Relaxed structures from a DFT study of the gas-phase reaction Mo(CO)5 + Si(OH)(NH2)3 → MoH(OSi(NH2)3)(CO)5; second reactant: a molecular model of a silanol on nitride, surface modeled: silicon nitride

They can include metastable forms and fragments. Learned potentials proposed many of the starting structures.

A free molecule (5 C, 7 H, 1 Mo, 3 N, 6 O and 1 Si atoms, singlet), relaxed in ωB97X-D3(BJ):
23
pbc="F F F"
Mo 0.237 1.163 -0.977
C 0.418 2.024 1.006
O 0.468 2.432 2.056
C -1.49 2.247 -1.401
O -2.435 2.827 -1.644
C 1.411 2.752 -1.423
O 2.066 3.65 -1.688
C 1.863 -0.057 -0.55
O 2.812 -0.657 -0.372
C 0.679 0.949 -2.878
O 1 0.886 -3.996
H -0.229 0.09 -2.342
N -2.084 -1.561 2.003
H -2.156 -2.378 2.588
H -2.982 -1.289 1.634
Si -0.681 -1.263 1.053
N -0.074 -2.482 -0.022
H -0.568 -2.624 -0.891
H 0.232 -3.369 0.352
N 0.609 -1.065 2.178
H 1.526 -1.454 2.033
H 0.43 -0.831 3.141
O -1.053 0.011 0.138

The reactants' complex (5 C, 7 H, 1 Mo, 3 N, 6 O and 1 Si atoms, singlet), relaxed in ωB97X-D3(BJ):
23
pbc="F F F"
Mo -1.032 -0.192 -1.164
C -2.41 -1.146 -2.208
O -3.216 -1.695 -2.82
C -0.931 -1.888 -0.041
O -0.96 -2.884 0.527
C -1.321 1.417 -2.421
O -1.537 2.267 -3.153
C 0.393 -0.936 -2.439
O 1.148 -1.38 -3.175
C -2.502 0.514 0.077
O -3.355 0.875 0.749
N 0.146 0.002 2.431
H -0.786 -0.262 2.156
H 0.367 -0.317 3.361
Si 1.394 0.221 1.298
N 2.656 1.054 2.065
H 2.515 1.745 2.78
H 3.623 0.863 1.868
N 0.588 1.078 -0.028
H 1.26 1.369 -0.731
H 0.13 1.921 0.302
O 2.168 -1.039 0.588
H 1.663 -1.585 -0.021
